Relaxed surfaces of Zr4Na3Se7 (R3)

Miller indices refer to the conventional cell with roughly a = 10.5 Å, c = 9.7 Å. A slab's termination, or an adsorbate's site, needn't be the most stable one. Unless it was free, the lattice is the bulk crystal's, which may come from another functional.

A (10-11) slab (12 Na, 28 Se and 16 Zr atoms), relaxed in r2SCAN with the first 18 atoms held:
56
Lattice="8.7952 0 0 0 10.4416 0 0 0 28.1687" pbc="T T F"
Zr 6.872 0 12.069
Zr 2.474 5.221 12.069
Se 8.742 4.487 12.66
Se 4.344 9.708 12.66
Na 6.067 3.795 13.167
Na 1.67 9.016 13.167
Se 3.441 2.949 13.569
Se 7.838 8.169 13.569
Na 0.806 2.153 14.084
Na 5.204 7.374 14.084
Se 6.932 1.508 14.532
Se 2.534 6.729 14.532
Zr 4.421 0.734 15.045
Zr 0.024 5.954 15.045
Se 1.827 0 15.599
Se 6.224 5.221 15.599
Na 3.511 4.493 15.882
Na 7.909 9.714 15.882
Na 6.569 7.142 7.44
Se 8.189 1.517 7.833
Se 3.865 6.678 7.837
Se 7.966 5.165 8.932
Se 3.594 10.38 8.947
Zr 6.139 0.55 9.133
Na 5.134 4.454 9.141
Zr 1.76 5.754 9.118
Na 0.84 9.855 9.067
Se 2.458 3.414 9.882
Se 6.9 8.651 9.87
Zr 8.489 2.684 10.184
Zr 4.088 7.929 10.223
Se 6.029 2.404 10.934
Se 1.627 7.639 10.895
Zr 3.651 1.422 11.287
Zr 8.083 6.644 11.302
Se 0.788 0.743 11.613
Se 5.198 5.968 11.607
Se 0.919 3.698 16.189
Se 5.288 8.912 16.217
Zr 7.239 3.238 17.078
Zr 2.785 8.462 17.112
Se 4.363 2.176 17.376
Se 8.735 7.401 17.351
Zr 1.491 1.766 17.918
Zr 5.851 6.987 17.958
Se 3.309 6.14 18.328
Se 7.712 0.903 18.364
Zr 0.669 4.984 18.435
Zr 4.939 10.166 18.49
Se 6.945 4.749 19.34
Se 2.466 9.961 19.336
Na 4.291 3.945 19.725
Na 8.682 8.98 19.741
Se 1.684 3.192 20.171
Se 5.988 8.401 20.155
Na 7.902 2.467 20.719

A (10-11) slab (6 Na, 14 Se and 8 Zr atoms), relaxed in r2SCAN with the first 10 atoms held:
28
Lattice="6.8261 0 0 -1.1599 6.7268 0 0 0 27.721" pbc="T T F"
Zr 3.267 3.879 11.621
Se 2.2 1.473 12.212
Na -0.154 5.708 12.719
Se 5.628 3.154 13.121
Na 4.539 0.627 13.637
Se 2.152 4.896 14.084
Zr 1.127 2.477 14.597
Se 0.017 0.02 15.151
Na 4.492 4.203 15.435
Se 3.344 1.632 15.972
Se 2.917 5.854 7.402
Se 1.167 1.317 8.527
Na 5.513 5.538 8.507
Zr 2.39 3.635 8.683
Se 4.644 2.718 9.435
Zr 3.397 0.14 9.713
Se 0.86 4.779 10.449
Zr 0.085 2.319 10.841
Se 4.438 6.418 11.146
Zr 0.931 6.179 16.77
Se -0.068 3.27 16.95
Zr 5.212 0.828 17.603
Se 3.064 5.018 17.962
Zr 2.162 2.201 18.172
Se 0.746 0.13 19.059
Na 5.434 4.269 19.229
Se 4.23 1.889 19.896
Na 2.009 6.134 20.326

A (3-2-12) slab (12 Na, 28 Se and 16 Zr atoms), relaxed in r2SCAN with the first 28 atoms held:
56
Lattice="8.7952 0 0 1.8005 12.3442 0 0 0 23.5554" pbc="T T F"
Se 5.241 1.756 10.342
Zr 4.275 4.478 10.285
Na 2.715 9.756 10.338
Se 8.732 0.024 10.388
Na 2.607 0.808 10.354
Se 1.747 3.542 10.394
Se 7.032 5.338 10.352
Se 3.536 7.07 10.372
Zr 6.215 7.885 10.438
Se 8.804 8.811 10.377
Zr 8.023 11.439 10.409
Na 7.868 2.686 10.453
Zr 0.946 6.172 10.452
Se 5.428 10.523 10.486
Na 5.312 1.828 13.123
Na 7.004 5.224 13.138
Se 9.639 6.172 13.127
Zr 8.672 8.894 13.069
Se 2.634 9.754 13.137
Se 2.606 0.883 13.161
Zr 1.824 3.511 13.194
Se 4.335 4.44 13.173
Na 3.47 7.102 13.238
Se 6.145 7.958 13.178
Zr 5.344 10.589 13.237
Se 7.933 11.486 13.157
Zr 1.817 12.302 13.223
Se 8.025 2.595 13.271
Se 2.59 1.095 7.34
Se 7.915 2.414 7.279
Na 8.737 8.821 7.35
Se 2.54 9.877 7.305
Na 7.311 5.279 7.431
Se 4.697 4.401 7.452
Se 1.127 6.146 7.534
Na 5.206 10.623 7.461
Se 7.848 11.625 7.588
Se 6.078 7.911 7.653
Zr 5.162 1.889 7.816
Zr 10.403 12.246 7.85
Zr 2.203 3.684 7.896
Zr 3.701 6.715 7.868
Zr 2.562 1.262 15.681
Zr 4.332 4.356 15.723
Zr 6.072 8.454 15.654
Zr 8.254 2.788 15.782
Se 8.63 8.925 15.933
Se 0.089 0.198 16.021
Se 5.188 10.882 16.023
Se 1.813 3.802 16.056
Na 9.647 6.395 16.117
Na 2.577 9.643 16.118
Se 5.243 1.944 16.221
Se 6.932 5.142 16.167
Na 7.959 11.642 16.215
Se 3.888 7.017 16.324

A (01-12) slab (9 Na, 21 Se and 12 Zr atoms), relaxed in r2SCAN with the first 16 atoms held:
42
Lattice="6.8261 0 0 0 10.4416 0 0 0 28.1265" pbc="T T F"
Se 1.177 5.221 11.742
Se 6.788 8.933 12.143
Zr 3.41 3.698 12.265
Se 5.619 2.272 12.763
Zr 2.287 7.477 12.862
Na 1.006 0.728 13.441
Se 4.504 5.954 13.395
Se 3.312 9.678 13.989
Zr 6.784 4.487 14.099
Se 2.2 2.981 14.619
Na 5.652 8.288 14.6
Na 4.539 1.426 15.191
Se 1.078 6.727 15.215
Zr 3.267 5.221 15.677
Se 0.017 0 15.984
Se 5.628 3.712 16.385
Se 2.438 0.054 7.437
Se 6.662 7.666 8.262
Zr 4.618 9.332 8.463
Se 6.019 1.018 9.035
Zr 3.608 1.825 8.991
Na 2.045 6.079 8.957
Se 4.156 4.35 9.635
Zr 0.864 9.641 9.711
Na 6.725 3.248 10.367
Se 3.252 8.237 10.428
Na 5.624 6.609 10.752
Se 2.232 1.403 11.106
Zr 4.654 0.042 11.305
Zr 2.218 9.071 16.736
Se 4.368 7.417 17.09
Zr 1.181 2.052 17.244
Se 3.485 0.879 17.57
Na 6.752 5.868 17.683
Se 2.273 4.395 18.185
Zr 5.296 9.637 18.392
Se 0.775 8.141 18.903
Na 4.611 3.053 18.985
Se 6.8 1.383 19.54
Zr 2.115 10.24 19.523
Na 3.132 6.753 19.65
Se 4.203 9.216 20.751

A (02-21) slab (9 Na, 21 Se and 12 Zr atoms), relaxed in r2SCAN with the first 16 atoms held:
42
Lattice="8.7952 0 0 -2.5971 8.403 0 0 0 27.0452" pbc="T T F"
Na -0.927 8.075 11.363
Se 4.344 0.5 11.591
Zr 6.872 1.419 11.798
Se 0.834 2.208 12.147
Zr 3.543 2.962 12.518
Se 6.133 3.836 12.74
Zr 0.017 4.583 13.072
Se 2.606 5.477 13.321
Na 5.312 6.381 13.598
Se -0.77 7.056 13.991
Zr 1.824 7.945 14.222
Se 6.932 0.426 14.511
Na 0.806 1.177 14.738
Se 3.441 2.075 15.041
Na 6.067 2.916 15.454
Se -0.053 3.744 15.682
Se 6.361 5.847 7.57
Se 2.568 7.385 7.898
Zr -0.079 6.782 8.265
Se 1.756 0.727 8.527
Zr 5.105 8.123 8.648
Se 7.205 2.226 9.078
Zr 4.707 1.342 9.222
Na 1.022 3.172 9.468
Se 3.689 3.789 9.781
Zr 6.256 4.418 10.093
Se -0.026 5.549 10.504
Na 2.679 6.296 10.596
Se 5.264 7.19 10.996
Zr 2.408 4.803 15.986
Se 5.254 5.509 16.401
Zr -0.533 6.206 16.586
Zr 4.402 7.941 16.883
Se 1.843 7.238 16.966
Se 0.759 0.241 17.562
Na 3.534 1.321 17.797
Zr 0.089 2.994 18.081
Se 6.486 1.674 18.443
Se 2.573 3.74 18.647
Na 5.325 4.217 18.954
Se -0.888 5.201 19.163
Na 1.634 6.15 19.647
